Relaxed structures from a DFT study of N on O's site in a stack of amorphous SiO2 between TiN(001) electrodes with 1.7 more O per nm²

They can include metastable forms and reference structures, such as a clean host or a free molecule. Learned potentials proposed many of the starting structures, and made any amorphous part.

A periodic cell (N66O91Si44Ti65), relaxed in r2SCAN:
266
Lattice="10.79 0 0 0 10.79 0 -0.142 -1.2255 29.3194" pbc="T T T"
N 3.228 2.694 0.031
N 0.768 4.352 0.043
N 4.896 5.17 0.015
N 2.39 6.89 0.014
Ti 4.422 7.32 0.024
N 4.001 9.336 0.023
N 8.241 10.182 0.036
N 1.542 0.221 0.098
Ti 3.621 0.575 0.078
N 5.735 1.036 0.096
Ti 7.823 1.389 0.11
N 9.92 1.866 0.084
Ti 9.576 3.962 0.082
Ti 2.814 4.766 0.143
N 9.029 6.039 0.129
N 6.574 7.707 0.09
N 10.675 8.522 0.115
Ti 1.188 2.28 0.183
Ti 8.64 8.127 0.191
Ti 10.28 10.61 0.203
N 3.658 0.625 2.135
Ti 5.725 1.05 2.142
N 7.798 1.473 2.14
N 1.177 2.289 2.149
Ti 3.302 2.696 2.141
N 5.331 3.123 2.102
N 9.451 3.949 2.136
N 2.825 4.784 2.112
Ti 4.93 5.189 2.111
N 6.973 5.602 2.099
N 0.33 6.441 2.132
N 4.468 7.261 2.114
N 1.986 8.929 2.128
Ti 4.037 9.34 2.132
N 6.131 9.76 2.125
Ti 1.592 0.165 2.193
Ti 9.865 1.899 2.19
Ti 0.716 4.397 2.176
Ti 9.036 5.995 2.175
Ti 2.405 6.905 2.151
Ti 6.519 7.659 2.162
N 8.628 8.1 2.169
Ti 10.752 8.489 2.198
Ti 8.192 10.195 2.18
N 10.286 10.59 2.18
Ti 7.374 3.539 2.253
Ti 3.666 0.633 4.229
Ti 9.479 3.96 4.243
Ti 2.82 4.779 4.197
N 4.889 5.196 4.246
Ti 6.955 5.622 4.226
N 1.581 0.211 4.279
N 5.72 1.04 4.256
Ti 7.79 1.441 4.286
N 9.881 1.878 4.309
Ti 1.182 2.291 4.296
N 3.238 2.705 4.258
Ti 5.283 3.127 4.309
N 7.389 3.544 4.268
N 0.752 4.371 4.285
N 9.042 6.023 4.28
Ti 0.334 6.439 4.28
N 2.396 6.859 4.261
Ti 4.468 7.264 4.276
N 6.545 7.69 4.267
Ti 8.627 8.1 4.294
N 10.711 8.501 4.275
Ti 1.983 8.932 4.329
N 4.061 9.346 4.257
Ti 6.144 9.751 4.266
N 8.208 10.167 4.28
Ti 10.28 10.577 4.285
N 10.287 -0.203 6.403
Ti 1.609 0.219 6.383
N 3.658 0.642 6.411
Ti 5.708 1.037 6.367
N 7.799 1.472 6.412
Ti 9.881 1.898 6.358
N 1.158 2.293 6.397
Ti 3.208 2.724 6.363
N 5.314 3.13 6.388
Ti 7.42 3.578 6.381
N 9.46 3.935 6.449
Ti 0.713 4.37 6.41
N 2.817 4.783 6.389
Ti 4.909 5.214 6.373
N 6.962 5.609 6.419
Ti 9.025 5.976 6.382
N 0.32 6.432 6.424
Ti 2.408 6.828 6.368
N 4.467 7.274 6.393
Ti 6.536 7.657 6.367
N 8.625 8.086 6.384
Ti 10.708 8.494 6.371
N 1.995 8.92 6.413
Ti 4.08 9.362 6.371
N 6.14 9.756 6.395
Ti 8.191 10.176 6.372
Ti 10.265 -0.334 8.414
N 1.588 0.18 8.441
Ti 7.734 1.438 8.399
N 3.26 2.728 8.442
Ti 5.284 3.14 8.357
N 0.72 4.344 8.424
Ti 4.464 7.292 8.412
N 6.54 7.684 8.431
Ti 8.609 8.077 8.372
Ti 1.989 8.942 8.415
N 5.744 1.065 8.498
Ti 1.311 2.316 8.482
N 7.374 3.559 8.501
N 4.888 5.214 8.495
N 9.01 6.038 8.499
N 2.421 6.859 8.471
N 10.692 8.5 8.51
N 4.059 9.371 8.46
N 8.221 10.167 8.465
Ti 3.708 0.612 8.624
Ti 0.334 6.467 8.631
Ti 6.166 9.77 8.562
Ti 2.844 4.806 8.665
Ti 9.378 4.09 8.799
Ti 6.919 5.656 8.759
N 9.792 1.792 8.969
O 6.275 9.659 10.436
N 1.199 2.122 10.496
O 2.645 4.678 10.495
O 0.439 6.27 10.472
O 3.619 0.876 10.589
Si 10.428 1.528 10.555
O 6.912 5.918 10.612
O 10.453 -0.178 10.688
O 9.335 4.179 10.681
O 4.109 8.094 10.974
O 1.704 8.821 10.963
Si 1.459 5.377 11.347
Si 2.448 1.557 11.393
Si 5.414 8.971 11.55
Si 0.631 9.783 11.696
O 8.593 7.675 11.825
Si 7.231 6.733 11.943
Si 2.776 7.921 11.891
O 9.796 2.052 11.961
Si 9.937 3.695 12.099
O 0.64 4.326 12.273
O 2.254 6.47 12.265
O 1.574 0.161 12.416
O 6.119 7.799 12.394
O 4.95 10.087 12.638
O 10.682 8.967 12.835
O 2.703 2.141 12.922
Si 9.391 8.056 13.185
O 7.386 5.799 13.258
O 2.985 8.6 13.35
O 9.217 4.037 13.515
Si 2.105 0.936 13.84
O 9.809 6.641 13.864
Si 4.107 9.624 13.923
Si 8.707 5.442 14.108
O 8.536 8.946 14.243
O 3.282 0.095 14.532
O 0.867 1.122 14.829
O 5.07 8.957 15.008
O 8.392 5.44 15.697
Si 8.714 9.232 15.836
O 9.972 -0.533 16.075
Si 0.406 0.524 16.297
O 7.228 9.682 16.402
O 9.214 7.857 16.516
Si 5.665 9.146 16.494
Si 9.14 6.285 16.864
O 1.826 0.07 16.963
O 10.575 5.579 17.102
O 4.535 -0.702 17.231
O 10.558 1.695 17.186
O 5.688 7.688 17.216
Si 3.026 -0.558 17.875
O 2.392 8.759 18.153
O 8.409 6.236 18.299
O 1.907 6.079 18.389
Si 0.54 5.208 18.495
Si 10.552 2.2 18.72
O 0.59 3.6 18.689
Si 5.594 7.308 18.79
O 6.062 5.765 19.012
Si 2.529 7.426 19.046
O 3.304 0.358 19.197
O 8.999 2.268 19.229
O 4.09 7.249 19.338
O 6.309 8.584 19.536
O 0.548 1.125 19.64
O 6.907 0.516 19.738
O 10.467 5.71 19.784
Si 8.941 6.23 19.83
O 6.647 3.161 19.967
Si 7.69 1.906 20.144
Si 6.474 4.765 20.229
O 8.941 7.707 20.426
O 1.826 7.706 20.483
Si 6.377 9.924 20.477
O 7.951 5.273 20.687
Si 3.487 0.27 20.818
O 10.158 -0.861 20.899
Si 0.513 0.279 21.025
O 2.48 5.171 20.963
O 4.862 -0.602 21.06
O 2.018 -0.283 21.319
O 5.309 5.004 21.32
Si 9.026 8.919 21.474
O 7.54 9.581 21.575
O 3.685 1.652 21.664
O 8.191 1.685 21.68
Si 2.014 6.614 21.655
Si 3.834 5.165 21.926
O 0.012 1.271 22.199
O 3.436 6.659 22.517
O 0.711 6.62 22.553
Si 9.353 1.646 22.818
O 9.519 8.378 22.916
O 3.625 3.993 22.98
Si 3.677 2.393 23.117
O 9.131 5.819 23.172
O 9.509 3.154 23.37
Si 10.207 7.001 23.431
O 7.094 4.072 23.697
O 5.137 2.148 23.835
O 2.311 2.054 23.938
Si 8.67 4.442 23.879
O 9.032 0.557 24.002
Si 6.119 3.152 24.644
O -0.049 7.196 24.944
O 1.768 9.205 25.042
O 3.867 0.125 25.096
Si 1.43 2.17 25.294
O 9.059 4.707 25.417
Si 9.688 0.211 25.474
O 0.302 1.028 25.466
O 0.669 3.57 25.514
O 5.14 4.158 25.461
O 4.134 8.236 25.51
O 6.288 6.597 25.564
O 7.134 2.413 25.663
Si 3.211 9.528 25.671
Si 0.552 8.42 25.831
O 10.096 9.486 25.89
Si 10.212 4.153 26.39
Si 5.799 5.268 26.417
Si 5.289 7.58 26.411
O 2.493 1.964 26.516
O 8.605 0.616 26.629
Si 3.739 0.919 26.556
Si 7.956 2.089 27.02
O 3.234 -0.563 27.225
O 4.992 1.583 27.235
O 9.393 2.949 27.204
O 4.64 6.202 27.215
O 1.229 7.973 27.22
O 6.887 4.625 27.363
O -0.011 5.226 27.4
O 5.987 8.612 27.371
N 7.37 2.133 28.655
Ti 1.722 7.727 29.061
Ti 5.107 1.847 29.153
Ti 6.829 4.497 29.269
Ti 0.183 5.25 29.26
Ti 6.051 8.538 29.278

A periodic cell (N66O91Si44Ti65), relaxed in r2SCAN:
266
Lattice="10.79 0 0 0 10.79 0 -0.142 -1.2255 29.3194" pbc="T T T"
N 3.229 2.697 0.039
N 4.896 5.169 0.027
N 2.389 6.889 0.024
Ti 4.428 7.314 0.049
N 4.001 9.336 0.037
N 8.242 10.178 0.046
N 1.547 0.212 0.107
Ti 3.627 0.566 0.088
N 5.734 1.031 0.102
Ti 7.825 1.387 0.117
N 9.926 1.862 0.065
Ti 9.575 3.957 0.083
N 0.772 4.352 0.051
N 9.026 6.038 0.136
N 6.578 7.705 0.1
N 10.682 8.521 0.125
Ti 1.187 2.284 0.189
Ti 2.812 4.766 0.151
Ti 8.639 8.124 0.203
Ti 10.285 10.609 0.21
N 3.658 0.622 2.137
N 7.798 1.471 2.141
N 5.333 3.123 2.105
N 9.452 3.947 2.135
N 2.828 4.785 2.135
Ti 4.931 5.188 2.122
N 6.973 5.602 2.114
N 0.332 6.438 2.146
N 4.471 7.26 2.133
Ti 4.041 9.336 2.145
N 6.132 9.755 2.136
Ti 1.598 0.154 2.2
Ti 5.726 1.043 2.152
Ti 9.866 1.899 2.177
N 1.177 2.287 2.153
Ti 3.301 2.699 2.153
Ti 0.717 4.403 2.182
Ti 9.036 5.994 2.181
Ti 2.408 6.905 2.16
Ti 6.523 7.658 2.176
N 8.632 8.098 2.183
Ti 10.754 8.482 2.212
N 1.989 8.925 2.151
Ti 8.194 10.19 2.189
N 10.289 10.587 2.185
Ti 7.373 3.54 2.259
Ti 3.658 0.629 4.22
Ti 9.482 3.949 4.233
N 1.582 0.205 4.288
N 5.723 1.038 4.267
Ti 7.807 1.433 4.265
N 9.88 1.874 4.285
Ti 1.164 2.286 4.281
N 3.233 2.698 4.265
Ti 5.29 3.125 4.303
N 7.391 3.542 4.268
N 0.75 4.366 4.285
Ti 2.827 4.781 4.252
N 4.897 5.194 4.257
Ti 6.953 5.624 4.252
N 9.046 6.017 4.298
Ti 0.341 6.437 4.287
N 2.399 6.859 4.28
Ti 4.472 7.264 4.271
N 6.548 7.689 4.287
Ti 8.628 8.101 4.308
N 10.715 8.501 4.299
N 4.061 9.347 4.279
Ti 6.146 9.747 4.288
N 8.212 10.164 4.287
Ti 10.286 10.58 4.279
Ti 1.989 8.921 4.36
N 10.29 -0.21 6.411
Ti 1.615 0.205 6.395
N 3.655 0.639 6.431
Ti 5.691 1.041 6.371
N 7.795 1.462 6.393
Ti 9.881 1.899 6.399
N 1.153 2.285 6.377
Ti 3.202 2.679 6.365
N 5.316 3.13 6.394
Ti 7.426 3.576 6.371
N 9.456 3.939 6.43
Ti 0.693 4.369 6.401
N 2.818 4.776 6.405
Ti 4.925 5.205 6.393
N 6.971 5.609 6.439
Ti 9.031 5.98 6.417
Ti 2.408 6.854 6.401
N 4.476 7.273 6.422
Ti 6.55 7.653 6.396
N 8.632 8.081 6.409
Ti 10.709 8.471 6.404
N 1.999 8.922 6.435
Ti 4.084 9.382 6.41
N 6.143 9.755 6.411
Ti 8.199 10.162 6.383
N 0.329 6.426 6.453
Ti 10.264 -0.262 8.424
Ti 7.816 1.443 8.375
N 3.224 2.734 8.389
Ti 5.324 3.14 8.365
N 0.722 4.318 8.436
Ti 2.848 4.749 8.429
Ti 8.633 8.091 8.403
Ti 2.002 8.941 8.436
N 1.592 0.187 8.476
N 5.738 1.067 8.481
N 9.841 1.851 8.536
Ti 1.093 2.257 8.474
N 7.379 3.538 8.506
N 4.886 5.196 8.533
N 9.04 6.008 8.53
N 2.437 6.846 8.506
Ti 4.474 7.263 8.452
N 6.555 7.674 8.452
N 10.702 8.487 8.549
N 4.065 9.404 8.498
N 8.237 10.177 8.474
Ti 0.353 6.407 8.645
Ti 6.154 9.795 8.551
Ti 3.692 0.728 8.716
Ti 6.935 5.637 8.742
Ti 9.404 3.964 8.82
O 6.358 9.638 10.428
N 1.139 2.099 10.518
O 0.617 6.059 10.489
O 3.745 1.448 10.573
O 6.875 5.841 10.631
O 9.337 3.943 10.736
O 10.446 -0.329 10.77
O 2.707 4.131 10.869
O 4.21 7.991 10.914
O 1.814 8.745 10.967
Si 2.648 2.466 11.164
Si 0.143 1.159 11.363
Si 1.53 5.178 11.459
Si 5.48 8.929 11.507
Si 0.635 9.527 11.719
O 8.613 7.506 11.839
Si 2.893 7.793 11.845
Si 7.201 6.642 11.958
Si 9.907 3.595 12.193
O 2.461 6.303 12.192
O 9.919 1.93 12.311
O 0.58 4.297 12.434
O 6.168 7.795 12.411
O 1.161 0.151 12.491
O 4.916 10.061 12.523
O 2.563 2.245 12.837
O -0.005 8.597 12.807
Si 9.389 7.888 13.205
O 7.287 5.736 13.306
O 3.035 8.504 13.296
O 9.091 3.948 13.558
Si 2.034 1.01 13.711
Si 4.088 9.627 13.826
O 9.728 6.501 13.956
Si 8.586 5.342 14.174
O 8.607 8.929 14.175
O 3.201 0.098 14.319
O 0.906 1.233 14.831
O 5.058 9.048 14.955
O 8.284 5.393 15.767
Si 8.748 9.237 15.774
O 10.02 -0.536 15.995
Si 0.436 0.553 16.253
O 7.252 9.7 16.314
Si 5.678 9.184 16.439
O 9.201 7.849 16.459
O 1.857 0.088 16.914
Si 9.095 6.288 16.861
O 10.523 5.563 17.089
O 4.554 -0.676 17.204
O 10.546 1.669 17.181
O 5.709 7.724 17.162
Si 3.039 -0.546 17.846
O 2.397 8.77 18.105
O 1.872 6.092 18.348
O 8.399 6.32 18.311
Si 0.515 5.206 18.472
Si 10.546 2.194 18.708
O 0.582 3.597 18.662
Si 5.6 7.315 18.734
O 6.061 5.766 18.959
Si 2.523 7.431 18.996
O 3.301 0.354 19.181
O 8.995 2.267 19.216
O 4.087 7.238 19.258
O 6.305 8.582 19.511
O 0.545 1.126 19.633
O 6.902 0.518 19.731
O 10.45 5.699 19.77
Si 8.936 6.251 19.838
O 6.647 3.169 19.943
Si 7.686 1.91 20.134
Si 6.462 4.775 20.191
O 1.838 7.72 20.438
O 8.965 7.712 20.462
Si 6.37 9.92 20.46
O 7.927 5.293 20.671
Si 3.482 0.268 20.805
O 10.147 -0.843 20.921
O 2.456 5.182 20.937
O 4.853 -0.612 21.04
Si 0.509 0.292 21.025
O 2.013 -0.279 21.31
O 5.285 5.012 21.268
Si 9.018 8.934 21.497
Si 2.006 6.635 21.621
O 7.524 9.579 21.567
O 3.687 1.647 21.657
O 8.191 1.696 21.67
Si 3.816 5.17 21.892
O 0.016 1.297 22.191
O 0.701 6.673 22.517
O 3.428 6.668 22.481
Si 9.353 1.658 22.811
O 3.621 3.999 22.948
O 9.499 8.398 22.945
Si 3.679 2.4 23.106
O 9.142 5.825 23.168
O 9.502 3.162 23.372
Si 10.208 7.017 23.427
O 7.093 4.09 23.703
O 5.14 2.163 23.823
O 2.319 2.066 23.938
Si 8.672 4.455 23.884
O 9.036 0.56 23.988
Si 6.119 3.161 24.644
O -0.03 7.196 24.935
O 1.775 9.212 25.048
O 3.873 0.133 25.106
Si 1.432 2.176 25.293
O 9.064 4.719 25.42
Si 9.691 0.214 25.462
O 0.305 1.031 25.451
O 0.668 3.574 25.515
O 5.133 4.16 25.463
O 4.137 8.242 25.519
O 6.285 6.597 25.57
O 7.13 2.418 25.663
Si 3.217 9.535 25.678
Si 0.557 8.425 25.826
O 10.098 9.488 25.877
Si 10.214 4.158 26.395
Si 5.792 5.268 26.422
Si 5.288 7.579 26.419
O 2.489 1.966 26.519
O 8.607 0.619 26.613
Si 3.738 0.926 26.567
Si 7.956 2.088 27.018
O 3.234 -0.559 27.233
O 4.99 1.589 27.247
O 9.392 2.952 27.203
O 4.638 6.204 27.224
O 1.225 7.972 27.219
O 6.88 4.623 27.367
O -0.009 5.225 27.41
O 5.99 8.609 27.379
N 7.372 2.129 28.654
Ti 1.719 7.725 29.053
Ti 5.101 1.852 29.168
Ti 6.835 4.499 29.27
Ti 0.188 5.248 29.275
Ti 6.057 8.539 29.281
